Relaxed crystal structures

GdPd5Al2 (I4/mmm), relaxed in r2SCAN:
{"group": "I4/mmm", "cell": {"a": 4.122, "c": 14.921}, "sites": [["Gd", "2a", 0, 0, 0], ["Pd", "2b", 0, 0, 0.5], ["Pd", "8g", 0, 0.5, 0.1455], ["Al", "4e", 0, 0, 0.2533]]}
